Relaxed crystal structures

Te2Se (C2), relaxed in optB86b-vdW:
{"group": "C2", "cell": {"a": 7.309, "b": 4.312, "c": 5.721, "beta": 90.72}, "sites": [["Se", "2a", 0, 0.249, 0], ["Te", "4c", 0.1451, 0.8582, 0.3273]]}

TeSe2 (C2), relaxed in optB86b-vdW:
{"group": "C2", "cell": {"a": 7.315, "b": 4.129, "c": 5.447, "beta": 88.88}, "sites": [["Te", "2a", 0, 0.28, 0], ["Se", "4c", 0.1239, 0.8638, 0.3379]]}

TeSe2 (P-3m1), relaxed in optB86b-vdW:
{"group": "P-3m1", "cell": {"a": 3.977, "c": 5.898}, "sites": [["Te", "1a", 0, 0, 0], ["Se", "2d", "1/3", "2/3", 0.2866]]}

TeSe2 (R-3m), relaxed in optB86b-vdW:
{"group": "R-3m", "cell": {"a": 3.955, "c": 18.538}, "sites": [["Te", "3a", 0, 0, 0], ["Se", "6c", 0, 0, 0.2423]]}

TeSe2 (C2/m), relaxed in optB86b-vdW:
{"group": "C2/m", "cell": {"a": 7.484, "b": 3.975, "c": 5.462, "beta": 91.6}, "sites": [["Te", "2a", 0, 0, 0], ["Se", "4i", 0.38, 0, 0.3375]]}

TeSe (P2), relaxed in optB86b-vdW:
{"group": "P2", "cell": {"a": 7.472, "b": 4.227, "c": 5.601, "beta": 91.31}, "sites": [["Te", "1a", 0, 0.28, 0], ["Se", "2e", 0.1175, 0.8805, 0.3452], ["Se", "1c", 0.5, 0.778, 0], ["Te", "2e", 0.6365, 0.3806, 0.3272]]}

TeSe5 (P2), relaxed in optB86b-vdW:
{"group": "P2", "cell": {"a": 7.242, "b": 4.14, "c": 5.302, "beta": 89.72}, "sites": [["Te", "1a", 0, 0.28, 0], ["Se", "2e", 0.1268, 0.8688, 0.3438], ["Se", "1c", 0.5, 0.7192, 0], ["Se", "2e", 0.6189, 0.3546, 0.3295]]}

Te2Se (P3m1), relaxed in optB86b-vdW:
{"group": "P3m1", "cell": {"a": 4.124, "c": 5.96}, "sites": [["Te", "1a", 0, 0, 0], ["Se", "1b", "1/3", "2/3", 0.281], ["Te", "1c", "2/3", "1/3", 0.681]]}
